Relaxed point defects in TiSn7O16 (Immm)

Each is one defect in a periodic cell, named by the atoms that it adds and removes. Nearby atoms may have rearranged, and its site needn't be the most stable one. Unless it was free, the lattice is the bulk crystal's, which may come from another functional.

One interstitial Be atom (BeO128Sn56Ti8, charge +2), relaxed in r2SCAN:
193
Lattice="0 -13.4156 0 0 -6.7078 -12.6915 13.4008 -6.7078 0" pbc="T T T"
O 2.001 -20.124 -12.69
O 4.683 -20.131 -12.682
O 1.301 -16.769 -12.686
O 5.393 -16.784 -12.688
O 12.127 -16.786 -12.681
O 2.022 -13.425 -12.684
O 8.707 -13.422 -12.69
O 8.694 -19.918 -12.631
O 8.047 -17.013 -12.635
Be 8.333 -18.49 -11.937
O 13.395 -25.559 -11.185
O 6.701 -21.379 -11.197
O 13.388 -21.401 -11.181
O 6.91 -18.778 -11.203
O 9.797 -18.124 -11.172
O 6.715 -14.672 -11.182
O 0.015 -12.14 -11.183
O 6.711 -12.142 -11.19
O 0.004 -7.992 -11.18
Sn 13.383 -23.482 -11.115
O 10.045 -22.211 -11.097
Sn 10.181 -20.221 -11.087
Sn 3.308 -20.128 -11.1
O 3.362 -18.079 -11.095
Sn 6.584 -16.669 -11.061
O 3.385 -15.473 -11.09
O 10.039 -15.48 -11.099
Sn 3.383 -13.418 -11.119
Sn 10.054 -13.409 -11.118
O 3.366 -11.367 -11.094
O 10.044 -11.372 -11.097
Sn 0.038 -10.064 -11.105
Sn 6.704 -10.078 -11.11
O 3.36 -8.755 -11.091
O 12.066 -16.823 -9.553
O 12.088 -23.479 -9.517
O 8.788 -20.154 -9.544
O 4.681 -20.088 -9.548
Sn 6.734 -20.121 -9.545
O 11.394 -20.09 -9.491
O 1.285 -16.772 -9.524
Sn 3.316 -16.774 -9.474
O 5.363 -16.789 -9.473
Sn 10.019 -16.764 -9.475
O 7.972 -16.736 -9.53
Sn 0.045 -13.416 -9.545
O 2.078 -13.425 -9.526
O 4.675 -13.415 -9.517
Sn 6.716 -13.392 -9.537
O 8.756 -13.426 -9.52
O 11.349 -13.427 -9.523
Sn 13.394 -13.418 -9.547
O 1.304 -10.061 -9.505
Sn 3.357 -10.066 -9.481
O 5.407 -10.054 -9.524
O 8.004 -10.053 -9.523
Sn 10.047 -10.092 -9.473
O 2.045 -6.709 -9.5
O 6.734 -18.815 -7.955
O 13.38 -14.731 -7.951
Sn 13.394 -23.48 -7.911
O 10.056 -22.199 -7.864
Sn 10.052 -20.124 -7.909
O 3.347 -18.053 -7.851
O 10.027 -18.051 -7.872
Sn 6.703 -16.766 -7.891
Sn 13.383 -16.777 -7.917
O 10.046 -15.495 -7.855
O 0.01 -14.723 -7.945
O 6.704 -14.719 -7.95
Sn 3.364 -13.418 -7.918
Sn 10.058 -13.423 -7.914
O 0.018 -12.113 -7.944
O 6.716 -12.101 -7.939
O 13.395 -12.114 -7.945
O 3.36 -11.343 -7.855
Sn 6.701 -10.054 -7.911
O 3.368 -8.778 -7.862
O 6.715 -8.004 -7.95
Sn 3.371 -6.707 -7.92
O 3.348 -15.493 -7.85
O 10.047 -11.351 -7.846
Sn 6.709 -13.422 -6.35
O 1.347 -10.059 -6.353
Sn 6.709 -20.118 -6.343
O 8.743 -20.121 -6.34
O 11.366 -20.115 -6.345
O 1.35 -16.773 -6.345
Ti 3.344 -16.772 -6.339
O 5.355 -16.776 -6.337
O 8.054 -16.77 -6.335
Ti 10.052 -16.77 -6.332
O 12.042 -16.778 -6.346
Sn 0.008 -13.417 -6.344
O 2.047 -13.418 -6.346
O 4.674 -13.42 -6.345
O 8.743 -13.421 -6.341
O 11.369 -13.42 -6.342
Ti 3.346 -10.063 -6.348
O 5.353 -10.058 -6.348
O 8.055 -10.055 -6.348
Ti 10.053 -10.053 -6.349
O 12.047 -10.059 -6.344
Sn 0.009 -6.713 -6.347
O 2.048 -6.715 -6.35
O 4.676 -6.706 -6.345
Sn 10.057 -20.115 -4.767
O 10.05 -18.038 -4.83
Sn 6.701 -16.777 -4.77
O 3.36 -15.493 -4.834
O 10.047 -15.479 -4.835
Sn 3.358 -13.418 -4.774
Sn 10.057 -13.408 -4.769
O 6.705 -12.108 -4.76
O 3.355 -11.343 -4.838
O 10.051 -11.339 -4.842
Sn 0.003 -10.063 -4.78
Sn 6.702 -10.065 -4.784
O 3.355 -8.785 -4.838
O 10.048 -8.776 -4.838
O 6.714 -8.025 -4.753
Sn 3.356 -6.712 -4.771
O 3.361 -4.638 -4.833
Sn 0 -3.356 -4.778
O 13.394 -21.43 -4.746
O 6.706 -18.828 -4.736
O 13.396 -18.818 -4.746
O 6.711 -14.723 -4.742
O 0.002 -8.016 -4.746
O 0.005 -5.405 -4.747
O 11.351 -20.115 -3.168
Sn 3.36 -16.772 -3.206
O 5.407 -16.775 -3.162
O 8.008 -16.769 -3.167
O 12.094 -16.756 -3.17
Sn 10.053 -16.741 -3.204
O 2.038 -13.416 -3.189
O 4.655 -13.421 -3.161
Sn 6.704 -13.396 -3.168
O 8.752 -13.391 -3.152
O 11.36 -13.406 -3.169
O 1.302 -10.069 -3.17
Sn 3.347 -10.063 -3.21
O 5.397 -10.076 -3.177
O 8.002 -10.092 -3.161
Sn 10.054 -10.062 -3.226
O 12.102 -10.059 -3.164
O 2.059 -6.711 -3.168
O 4.668 -6.729 -3.169
O 8.748 -6.702 -3.172
O 1.316 -3.354 -3.182
Sn 13.393 -20.125 -3.144
Sn 0.012 -6.709 -3.144
Sn 6.709 -6.75 -3.147
O 10.042 -18.057 -1.608
Sn 6.71 -16.824 -1.584
O 3.363 -15.46 -1.594
O 10.011 -15.431 -1.571
Sn 3.306 -13.416 -1.59
Sn 10.076 -13.384 -1.57
O 3.362 -11.373 -1.593
O 10.073 -11.332 -1.584
Sn -0.001 -10.062 -1.579
Sn 6.683 -10.1 -1.587
O 3.36 -8.764 -1.594
O 10.018 -8.727 -1.628
Sn 3.363 -6.711 -1.575
Sn 10.049 -6.678 -1.577
O 3.368 -4.661 -1.596
Sn 0.033 -3.357 -1.587
O 13.397 -18.85 -1.504
O 6.715 -14.721 -1.523
O 6.677 -12.17 -1.492
O 0.007 -7.984 -1.503
O 6.746 -8.035 -1.481
O 6.71 -5.463 -1.515
O 0.013 -5.43 -1.505
O 0.003 -1.284 -1.507
Ti 6.543 -13.576 -0.072
O 8.009 -16.764 0
Sn 10.051 -16.787 -0.008
O 12.082 -16.771 -0.007
O 11.407 -13.408 -0.001
Sn 3.329 -10.064 0
Sn 10.145 -9.956 -0.045
Ti 0.056 -6.708 -0.004
O 4.717 -6.714 -0.007
Ti 6.711 -6.693 -0.014
O 11.391 -6.732 -0.003
Ti 13.394 -6.712 -0.001
O 1.328 -3.355 -0.001
Sn 3.362 -3.356 0
O 5.405 -3.332 -0.005

One interstitial Fe atom (FeO64Sn28Ti4, charge +2), loosely relaxed in r2SCAN:
97
Lattice="-6.7004 6.7078 0 6.7004 6.7078 0 0 0 -12.6915" pbc="T T T"
O -0.169 1.336 -11.29
O 3.654 8.694 -11.293
O 0.05 5.469 -11.165
O -0.053 7.989 -11.194
Sn 0.099 3.443 -11.082
O 3.283 4.606 -11.072
Sn 3.261 6.62 -11.102
Sn -3.345 6.722 -11.101
O -3.282 8.749 -11.101
Sn -0.003 10.043 -11.096
O 0.064 12.131 -11.136
O -3.382 4.658 -11.045
O 1.362 9.951 -9.557
Sn -0.034 0.036 -9.543
Sn -3.286 3.306 -9.481
O 1.339 3.278 -9.496
O -1.258 3.389 -9.531
O -2.061 6.68 -9.511
Sn -0.023 6.736 -9.527
O 4.625 6.674 -9.547
O -4.682 6.793 -9.54
O 2.028 6.804 -9.514
Sn -3.314 10.022 -9.46
O -1.271 10.086 -9.509
O 0.043 5.406 -7.957
O 0.045 12.111 -7.971
O -0.053 1.308 -7.938
Sn 0.024 3.358 -7.9
O -3.37 4.619 -7.877
O 3.339 4.628 -7.868
Sn -3.37 6.698 -7.919
Sn 3.351 6.7 -7.915
O -0.035 8.023 -7.93
O 3.41 8.768 -7.86
Sn 0.047 10.066 -7.915
O -3.304 8.767 -7.837
O 1.37 3.333 -6.347
Ti -3.318 3.385 -6.347
O -1.339 3.403 -6.347
O -2.049 6.646 -6.348
O -4.676 6.71 -6.347
Sn -0.01 6.698 -6.347
O 2.037 6.73 -6.347
O 4.664 6.654 -6.347
Ti -3.303 10.071 -6.347
O -1.318 10.109 -6.347
O 1.383 10.051 -6.347
Sn -0.008 13.393 -6.347
O -3.304 8.767 -4.858
O -0.054 1.308 -4.757
Sn 0.023 3.358 -4.795
O -3.37 4.619 -4.817
O 3.339 4.628 -4.827
Sn -3.369 6.698 -4.776
Sn 3.351 6.7 -4.779
O -0.036 8.023 -4.764
O 3.409 8.768 -4.835
Sn 0.047 10.065 -4.779
O 0.043 5.405 -4.738
O 0.045 12.11 -4.724
Sn -0.034 0.036 -3.152
Sn -3.286 3.307 -3.214
O 1.339 3.278 -3.199
O -1.258 3.389 -3.164
O -2.061 6.68 -3.184
Sn -0.023 6.736 -3.168
O -4.682 6.793 -3.155
O 2.027 6.804 -3.181
Sn -3.314 10.022 -3.235
O -1.271 10.086 -3.185
O 4.625 6.674 -3.148
O 1.363 9.951 -3.137
Sn 0.099 3.443 -1.612
O 3.283 4.606 -1.623
O -3.382 4.658 -1.65
Sn 3.261 6.62 -1.593
Sn -3.345 6.722 -1.594
O -3.282 8.749 -1.594
Sn -0.003 10.043 -1.599
O 0.064 12.131 -1.559
O 0.05 5.469 -1.53
O -0.053 7.989 -1.501
O -0.169 1.336 -1.406
O 3.653 8.694 -1.401
Fe -1.561 1.587 -0.002
O 1.347 3.33 -0.001
Sn -3.424 3.526 -0.001
O -1.265 3.466 -0.001
O 4.65 6.466 -0.002
O -2.018 6.629 -0.002
O -4.677 6.685 -0.002
Ti -0.038 6.743 -0.001
O 1.969 6.729 -0.002
Sn -3.316 10.042 -0.002
O 1.294 10.037 -0.001
O -1.287 10.14 -0.002
Ti 0.082 13.229 -0.001

One interstitial Fe atom (FeO64Sn28Ti4, charge +4, atomic moments summing to 2 μB), loosely relaxed in r2SCAN:
97
Lattice="-6.7004 6.7078 0 6.7004 6.7078 0 0 0 -12.6915" pbc="T T T"
O 0.259 1.322 -11.39
O -3.703 8.672 -11.369
O -0.045 5.461 -11.172
O 0.048 7.962 -11.198
Sn -0.126 3.458 -11.065
O -3.296 4.592 -11.088
Sn -3.237 6.587 -11.084
Sn 3.307 6.728 -11.079
O 3.287 8.744 -11.104
Sn 0.012 10 -11.089
O -0.073 12.121 -11.14
O 3.366 4.661 -11.034
O 1.256 3.347 -9.555
O -4.627 6.679 -9.569
O 4.692 6.786 -9.562
O -1.376 9.943 -9.576
O -1.347 3.25 -9.499
Sn -6.661 6.699 -9.512
Sn 0.021 6.722 -9.514
O 2.056 6.677 -9.497
O -2.026 6.805 -9.512
Sn 3.304 10.019 -9.453
O 1.264 10.077 -9.511
Sn 3.283 3.35 -9.441
O -0.038 5.383 -7.963
O -0.043 12.085 -7.963
O 0.053 1.29 -7.949
Sn -0.027 3.338 -7.897
O -3.346 4.63 -7.876
O 3.363 4.636 -7.862
Sn -3.353 6.699 -7.911
Sn 3.373 6.712 -7.91
O 0.021 8.007 -7.931
O -3.412 8.768 -7.869
Sn -0.053 10.04 -7.91
O 3.309 8.769 -7.84
O -1.373 3.321 -6.348
O 1.338 3.376 -6.348
Ti 3.315 3.371 -6.349
O -4.667 6.662 -6.348
O -2.038 6.722 -6.348
Sn 0.009 6.679 -6.348
O 2.048 6.657 -6.348
O 4.683 6.711 -6.348
O -1.395 10.04 -6.348
O 1.316 10.092 -6.348
Ti 3.299 10.073 -6.348
Sn 0.009 13.38 -6.348
O 3.309 8.769 -4.857
Sn -0.027 3.338 -4.799
O -3.346 4.63 -4.82
O 3.363 4.636 -4.835
Sn -3.353 6.699 -4.785
Sn 3.373 6.711 -4.786
O 0.021 8.007 -4.765
O -3.413 8.768 -4.827
Sn -0.053 10.04 -4.787
O 0.053 1.289 -4.747
O -0.039 5.382 -4.734
O -0.043 12.084 -4.734
Sn 3.283 3.35 -3.256
O -1.346 3.248 -3.197
Sn -6.661 6.699 -3.184
Sn 0.022 6.721 -3.183
O 2.056 6.676 -3.2
O -2.026 6.804 -3.185
Sn 3.304 10.018 -3.243
O 1.264 10.076 -3.185
O 1.256 3.348 -3.142
O -4.627 6.679 -3.127
O 4.692 6.786 -3.135
O -1.376 9.944 -3.122
O 3.366 4.66 -1.662
Sn -0.125 3.458 -1.631
O -3.296 4.592 -1.609
Sn -3.237 6.587 -1.612
Sn 3.308 6.728 -1.618
O 3.287 8.744 -1.592
Sn 0.013 10 -1.608
O -0.074 12.12 -1.556
O -0.045 5.46 -1.524
O 0.048 7.962 -1.499
O 0.259 1.322 -1.307
O -3.705 8.672 -1.326
O -1.329 3.297 -0.002
O 1.291 3.432 -0.002
Sn 3.468 3.585 -0.002
O -4.699 6.535 -0.002
O 2.019 6.618 -0.003
O -1.992 6.72 -0.003
Ti 0.043 6.734 -0.002
O 4.659 6.656 -0.002
Fe -5.087 8.321 -0.002
O -1.279 10.046 -0.003
Sn 3.313 10.021 -0.002
O 1.281 10.141 -0.002
Ti -0.207 13.113 -0.002

One interstitial Fe atom (FeO64Sn28Ti4), loosely relaxed in r2SCAN:
97
Lattice="-6.7004 6.7078 0 6.7004 6.7078 0 0 0 -12.6915" pbc="T T T"
O -4.653 6.75 -12.668
O -0.108 1.338 -11.396
O -0.004 11.976 -11.422
Sn -0.009 3.435 -11.173
O 0.027 5.445 -11.192
Sn -3.218 6.737 -11.158
O 0.047 7.966 -11.169
Sn -0.052 9.958 -11.19
O -3.313 4.684 -11.118
O 3.329 4.67 -11.079
Sn 3.359 6.74 -11.129
O -3.313 8.779 -11.097
O 3.268 8.806 -11.071
Fe -0.558 1.323 -9.572
Sn 0.057 6.69 -9.563
Sn 0.409 12.642 -9.568
O 1.229 3.181 -9.516
Sn -3.378 3.421 -9.482
O -1.318 3.361 -9.503
Sn 3.323 3.353 -9.485
O -4.417 6.644 -9.523
O -1.942 6.734 -9.522
O 2.059 6.687 -9.522
O 4.618 6.866 -9.523
O -1.294 10.092 -9.521
O 1.231 10.396 -9.522
O 0.057 7.992 -7.958
O 3.339 4.646 -7.879
O 0.032 5.436 -7.931
Sn -3.229 6.742 -7.896
Sn 3.363 6.743 -7.917
O -3.32 8.8 -7.864
O 3.295 8.833 -7.877
Sn -0.057 9.971 -7.853
Sn -0.017 3.446 -7.832
O -3.327 4.669 -7.839
O -0.185 1.449 -7.733
O -0.022 11.976 -7.708
O -4.645 6.753 -6.382
Sn -0.002 0.044 -6.309
Ti -3.37 3.375 -6.322
O 1.355 3.406 -6.309
Ti 3.338 3.385 -6.323
O -1.381 3.468 -6.282
O -1.994 6.732 -6.303
Sn 0.036 6.724 -6.318
O 2.052 6.725 -6.343
O 4.65 6.707 -6.328
O -1.378 9.994 -6.297
O 1.345 10.003 -6.326
O 3.36 4.648 -4.827
O -3.403 4.663 -4.829
Sn -3.369 6.73 -4.766
Sn 3.351 6.726 -4.761
O -3.382 8.794 -4.827
O 3.366 8.802 -4.827
Sn 0.003 10.079 -4.762
O 0.001 1.333 -4.715
Sn -0.007 3.372 -4.749
O 0.028 5.419 -4.737
O 0.02 8.028 -4.74
O 0.011 12.12 -4.747
Sn -3.356 3.377 -3.204
O -1.315 3.407 -3.169
O 1.302 3.388 -3.171
Sn 3.347 3.362 -3.203
O -4.655 6.723 -3.177
O -2.048 6.717 -3.176
Sn -0.002 6.724 -3.151
O 2.048 6.722 -3.17
O 4.65 6.718 -3.181
O -1.31 10.052 -3.184
O 1.307 10.058 -3.181
Sn -0.002 13.409 -3.147
O 0.001 1.302 -1.564
Sn -0.006 3.355 -1.593
O -3.377 4.679 -1.6
O 3.349 4.672 -1.605
Sn -3.362 6.726 -1.58
Sn 3.363 6.722 -1.579
O -3.378 8.77 -1.606
O 3.368 8.772 -1.608
Sn 0 10.093 -1.603
O -0.003 12.132 -1.562
O 0.024 5.436 -1.524
O 0.022 7.999 -1.532
Ti 0.048 6.718 -0.07
O -1.342 9.978 -0.06
Ti 0.012 0.063 -0.032
O -1.331 3.42 -0.03
O 1.313 3.384 -0.023
Sn 3.34 3.375 -0.012
O -1.948 6.729 -0.05
O 2.006 6.72 -0.009
O 4.67 6.713 -0.01
O 1.306 9.987 -0.036
Sn 3.33 10.073 -0.013

One interstitial Fe atom (FeO64Sn28Ti4, charge +3, atomic moments summing to 4.8 μB), loosely relaxed in r2SCAN:
97
Lattice="-6.7004 6.7078 0 6.7004 6.7078 0 0 0 -12.6915" pbc="T T T"
O -0.145 1.288 -11.317
O 3.56 8.737 -11.266
O 0.054 5.469 -11.162
O -0.04 7.97 -11.195
Sn 0.114 3.454 -11.065
O 3.273 4.609 -11.076
Sn 3.241 6.619 -11.086
Sn -3.289 6.738 -11.075
O -3.301 8.755 -11.107
Sn -0.027 10.005 -11.086
O 0.076 12.111 -11.137
O -3.378 4.687 -11.038
O -1.262 3.358 -9.55
O 4.631 6.692 -9.565
O 1.344 9.969 -9.558
Sn -0.024 0.037 -9.536
Sn -3.306 3.316 -9.478
O 1.337 3.274 -9.488
O -2.04 6.696 -9.491
Sn -0.01 6.734 -9.511
O -4.67 6.788 -9.549
O 2.029 6.793 -9.499
Sn -3.321 10.028 -9.453
O -1.284 10.08 -9.508
O 0.034 5.397 -7.956
O 0.036 12.113 -7.976
O -0.046 1.306 -7.94
Sn 0.013 3.353 -7.895
O -3.362 4.624 -7.88
O 3.344 4.634 -7.869
Sn -3.369 6.701 -7.912
Sn 3.362 6.704 -7.91
O -0.021 8.024 -7.927
O 3.402 8.772 -7.862
Sn 0.04 10.067 -7.909
O -3.313 8.769 -7.837
O 1.367 3.335 -6.347
Ti -3.327 3.38 -6.347
O -1.347 3.39 -6.347
O -4.677 6.704 -6.347
O -2.046 6.655 -6.347
Sn -0.003 6.697 -6.347
O 2.043 6.724 -6.347
O 4.673 6.667 -6.348
Ti -3.313 10.072 -6.347
O -1.323 10.109 -6.347
O 1.383 10.065 -6.347
Sn -0.004 13.392 -6.347
O -3.313 8.769 -4.858
O -0.046 1.306 -4.754
Sn 0.013 3.353 -4.799
O -3.362 4.624 -4.814
O 3.345 4.634 -4.826
Sn -3.369 6.701 -4.783
Sn 3.363 6.704 -4.785
O -0.021 8.024 -4.768
O 3.403 8.772 -4.832
Sn 0.04 10.067 -4.785
O 0.034 5.397 -4.739
O 0.036 12.113 -4.719
Sn -0.023 0.036 -3.159
Sn -3.305 3.316 -3.216
O 1.337 3.274 -3.206
O -2.04 6.696 -3.204
Sn -0.009 6.733 -3.183
O 2.029 6.793 -3.196
Sn -3.321 10.028 -3.242
O -1.284 10.08 -3.186
O -1.262 3.357 -3.145
O 4.631 6.691 -3.13
O -4.671 6.788 -3.146
O 1.344 9.967 -3.136
O -3.378 4.687 -1.656
Sn 0.114 3.454 -1.63
O 3.273 4.609 -1.619
Sn 3.241 6.619 -1.609
Sn -3.289 6.738 -1.62
O -3.301 8.755 -1.588
Sn -0.026 10.005 -1.609
O 0.076 12.111 -1.558
O 0.054 5.469 -1.533
O -0.04 7.97 -1.5
O -0.144 1.287 -1.378
O 3.56 8.737 -1.429
Fe -1.569 1.602 -0.002
O 1.321 3.319 -0.002
O -1.299 3.497 -0.002
Sn -3.479 3.583 -0.002
O 4.656 6.504 -0.002
O -4.627 6.644 -0.002
O -2.003 6.643 -0.002
Ti -0.033 6.722 -0.001
O 1.983 6.726 -0.002
Sn -3.325 10.053 -0.002
O -1.297 10.133 -0.002
O 1.255 10.092 -0.002
Ti 0.263 13.085 -0.002

One interstitial P atom (O64PSn28Ti4, charge -1), loosely relaxed in r2SCAN:
97
Lattice="-6.7004 6.7078 0 6.7004 6.7078 0 0 0 -12.6915" pbc="T T T"
Sn -3.315 3.365 -12.683
O 2.012 6.744 -12.684
O 5.584 7.81 -11.683
O 0.009 5.65 -11.153
O 0.05 8.067 -11.177
P 0.378 1.43 -11.122
Sn 0.034 3.729 -11.09
O -3.255 4.641 -11.064
O 3.373 4.655 -11.055
Sn -3.306 6.688 -11.123
Sn 3.494 6.724 -11.147
O -3.445 8.758 -11.087
O 3.254 8.768 -11.078
Sn 0.037 10.088 -11.108
O -0.01 12.106 -11.138
Sn -3.326 3.356 -9.461
O -1.287 3.438 -9.473
O -4.54 6.531 -9.451
O 4.687 6.633 -9.451
O 2.104 6.73 -9.526
O -1.98 6.793 -9.514
Sn 0.067 6.829 -9.513
O -1.274 10.04 -9.491
Sn -3.32 10.074 -9.464
O 1.324 10.105 -9.476
O 1.361 3.577 -9.414
Sn 0.064 13.305 -9.377
Sn 0.025 3.376 -7.891
O -0.004 5.45 -7.936
Sn -3.272 6.704 -7.9
Sn 3.373 6.706 -7.913
O 0.062 8.04 -7.886
Sn 0.024 10.055 -7.879
O 0.053 1.318 -7.824
O -3.293 4.62 -7.804
O 3.417 4.631 -7.804
O -3.347 8.779 -7.845
O 3.376 8.778 -7.839
O 0.018 12.075 -7.818
Ti -3.323 3.362 -6.326
O -1.322 3.366 -6.322
O 1.373 3.392 -6.32
Sn -6.663 6.724 -6.271
O -4.624 6.677 -6.331
O -2 6.713 -6.314
Sn 0.036 6.694 -6.327
O 2.068 6.69 -6.336
O 4.695 6.707 -6.332
O -1.325 10.039 -6.32
Ti -3.335 10.075 -6.337
O 1.381 10.062 -6.317
Sn 0.019 3.362 -4.762
O -3.318 4.614 -4.811
O 3.377 4.614 -4.827
Sn -3.335 6.682 -4.754
Sn 3.388 6.689 -4.773
O 0.023 8.007 -4.752
O -3.345 8.752 -4.847
O 3.384 8.763 -4.831
Sn 0.026 10.056 -4.761
O 0.024 1.321 -4.714
O 0.009 5.4 -4.737
O 0.021 12.108 -4.715
O 1.311 3.328 -3.182
O -1.277 3.353 -3.164
O -4.631 6.713 -3.172
O -2.035 6.724 -3.163
Sn -0.001 6.713 -3.155
O 2.042 6.728 -3.213
O 4.662 6.716 -3.183
Sn -3.341 9.987 -3.217
O -1.287 10.004 -3.181
O 1.339 10.014 -3.179
Sn 3.382 10.011 -3.19
Sn 0.018 0.028 -3.127
O 3.303 4.607 -1.706
Sn 0.03 3.368 -1.566
O -3.311 4.623 -1.632
Sn -3.334 6.676 -1.553
Sn 3.301 6.652 -1.614
O -3.356 8.732 -1.569
O 3.414 8.714 -1.559
Sn 0.024 10.071 -1.591
O 0.032 12.085 -1.626
O 0.005 1.276 -1.501
O 0.023 5.482 -1.529
O 0.041 8.025 -1.544
O 4.586 6.194 -0.157
O 1.362 3.611 -0.058
Ti -0.132 13.269 -0.055
Sn 3.375 3.409 -0.015
O -1.285 3.552 -0.011
O -4.609 6.498 -0.013
O -1.939 6.754 0.001
Ti 0.046 6.823 -0.049
O -1.292 10.039 -0.006
O 1.339 10.094 -0.015

One interstitial P atom (O64PSn28Ti4, charge +1), loosely relaxed in r2SCAN:
97
Lattice="-6.7004 6.7078 0 6.7004 6.7078 0 0 0 -12.6915" pbc="T T T"
O 4.676 6.695 -12.669
O -1.345 10.002 -12.685
O 0.116 12.068 -11.567
O -0.01 1.456 -11.431
Sn -0.088 3.5 -11.207
O 0.032 5.478 -11.153
Sn -3.224 6.652 -11.178
O 0.06 7.991 -11.218
O -3.305 4.613 -11.093
Sn 3.3 6.682 -11.149
O -3.421 8.708 -11.104
O 3.36 8.724 -11.075
Sn -0.035 10.06 -11.109
O 3.35 4.618 -11.036
Sn 0.564 0.93 -9.606
Sn 0.026 6.78 -9.57
O 1.239 3.021 -9.531
O -1.29 3.286 -9.52
O -4.453 6.635 -9.53
O -1.973 6.679 -9.523
O 2.053 6.714 -9.521
O -1.317 9.626 -9.487
Sn -3.327 9.971 -9.473
Sn 3.326 10.032 -9.479
O 1.263 10.12 -9.488
O 4.589 6.64 -9.429
P -0.747 12.386 -9.432
O 0.043 5.432 -7.975
O -3.299 4.599 -7.862
O 3.325 4.594 -7.898
Sn -3.247 6.658 -7.901
Sn 3.246 6.688 -7.857
O 0.11 7.947 -7.887
Sn -0.038 9.942 -7.883
O -0.316 12.045 -7.851
Sn -0.078 3.46 -7.845
O -3.418 8.727 -7.827
O 3.308 8.756 -7.849
O 0.007 1.439 -7.738
O -4.682 6.623 -6.401
O 1.316 10.1 -6.353
Ti 3.309 3.334 -6.313
O -1.393 3.411 -6.297
O 1.329 3.445 -6.327
O 2.014 6.638 -6.279
O -2.023 6.691 -6.311
Sn -0.001 6.673 -6.301
O 4.626 6.724 -6.339
Sn 6.671 6.72 -6.303
O -1.385 9.971 -6.333
Ti 3.314 10.055 -6.312
Sn -0.016 3.36 -4.754
O -3.392 4.621 -4.835
O 3.381 4.61 -4.834
Sn -3.39 6.689 -4.776
O -3.416 8.758 -4.849
O 3.318 8.773 -4.843
Sn -0.028 10.058 -4.764
O -0.038 12.107 -4.75
O 0.005 1.321 -4.746
O -0.025 5.397 -4.723
Sn 3.353 6.691 -4.74
O 0.015 8.01 -4.747
Sn -0.003 0.017 -3.155
O -1.331 3.365 -3.183
O 1.303 3.384 -3.188
O -4.663 6.694 -3.195
O -2.06 6.714 -3.192
O 2.044 6.688 -3.163
O 4.653 6.713 -3.18
Sn -3.359 10.043 -3.198
O -1.321 10.021 -3.172
O 1.281 10.05 -3.178
Sn 3.323 10.051 -3.197
Sn -0.009 6.715 -3.144
O 0.011 1.306 -1.584
Sn -0.004 3.352 -1.607
O -3.404 4.649 -1.606
O 3.379 4.643 -1.598
Sn -3.361 6.695 -1.595
Sn 3.373 6.686 -1.576
O -3.384 8.744 -1.605
O 3.348 8.734 -1.607
Sn -0.017 10.089 -1.572
O -0.012 12.137 -1.584
O 0.003 5.44 -1.527
O 0.007 8.001 -1.524
O -1.361 3.439 -0.073
O -1.948 6.699 -0.053
Ti 0.03 6.752 -0.068
Ti 0.024 13.39 -0.052
Sn 3.321 3.332 -0.003
O 1.298 3.468 -0.024
O -4.636 6.727 -0.002
O 1.999 6.678 -0.026
O 1.297 9.973 -0.005
Sn 3.313 10.033 -0.016

One interstitial P atom (O64PSn28Ti4, charge +3), loosely relaxed in r2SCAN:
97
Lattice="-6.7004 6.7078 0 6.7004 6.7078 0 0 0 -12.6915" pbc="T T T"
O 0.222 1.223 -11.477
O -0.029 7.989 -11.198
Sn -0.079 3.532 -11.097
O -3.326 4.645 -11.089
O 3.331 4.667 -11.083
O -0.089 5.534 -11.144
Sn -3.215 6.665 -11.05
Sn 3.263 6.711 -11.076
O -3.256 8.747 -11.094
O 3.302 8.746 -11.115
Sn -0.01 9.99 -11.076
O -0.073 12.082 -11.055
O 1.276 3.319 -9.581
O -4.636 6.724 -9.563
O 4.687 6.785 -9.57
O -1.315 3.275 -9.533
Sn -6.669 6.706 -9.495
O -2.015 6.731 -9.454
O 2.04 6.722 -9.484
Sn 0.012 6.762 -9.495
O -1.308 10.033 -9.502
Sn 3.332 10.033 -9.472
Sn -3.357 10.053 -9.474
O 1.295 10.053 -9.515
O 0.04 1.311 -7.95
O 0.008 5.393 -7.961
Sn 0.009 3.358 -7.916
O -3.345 4.636 -7.876
O 3.357 4.645 -7.88
Sn -3.347 6.711 -7.902
Sn 3.383 6.713 -7.913
O 0.021 8.025 -7.911
O -3.382 8.784 -7.85
Sn -0.006 10.064 -7.898
O 0.006 12.11 -7.943
O 3.355 8.777 -7.848
O -1.34 3.348 -6.348
Ti -3.349 3.369 -6.349
O 1.354 3.371 -6.348
Ti 3.349 3.366 -6.349
Sn -6.684 6.702 -6.348
O -4.663 6.691 -6.348
O -2.022 6.705 -6.348
Sn 0.023 6.679 -6.348
O 2.062 6.688 -6.348
O 4.695 6.712 -6.348
O -1.364 10.079 -6.348
O 1.358 10.091 -6.348
Sn 0.01 3.358 -4.781
O -3.344 4.636 -4.821
O 3.357 4.645 -4.818
Sn -3.347 6.711 -4.796
Sn 3.383 6.714 -4.783
O 0.021 8.025 -4.785
O -3.381 8.783 -4.847
O 3.355 8.778 -4.849
Sn -0.005 10.064 -4.798
O 0.006 12.11 -4.754
O 0.04 1.311 -4.746
O 0.008 5.393 -4.735
O -1.314 3.275 -3.163
Sn -6.669 6.706 -3.201
O -2.016 6.73 -3.243
O 2.04 6.722 -3.212
Sn 0.012 6.762 -3.2
O -1.308 10.035 -3.194
Sn 3.332 10.033 -3.224
Sn -3.357 10.053 -3.223
O 1.296 10.053 -3.18
O 1.276 3.319 -3.116
O -4.636 6.723 -3.134
O 4.687 6.784 -3.127
Sn -0.078 3.532 -1.598
O -3.326 4.645 -1.608
O 3.33 4.667 -1.613
O -0.09 5.534 -1.552
Sn -3.215 6.665 -1.646
Sn 3.264 6.711 -1.62
O -3.255 8.748 -1.603
O 3.302 8.746 -1.582
Sn -0.011 9.99 -1.62
O -0.073 12.082 -1.641
O -0.03 7.989 -1.497
O 0.224 1.225 -1.222
O -1.338 3.325 -0.002
Sn 3.334 3.381 -0.003
O 1.221 3.702 -0.002
O -4.834 6.496 -0.003
O -2.045 6.706 -0.002
Ti 0.021 6.736 -0.002
O 1.962 6.708 -0.002
O 4.6 6.655 -0.002
P -5.354 8.044 -0.003
O 1.264 10.145 -0.002
Sn 3.305 10.055 -0.002
O -1.29 10.339 -0.002
Ti -0.384 12.828 -0.002
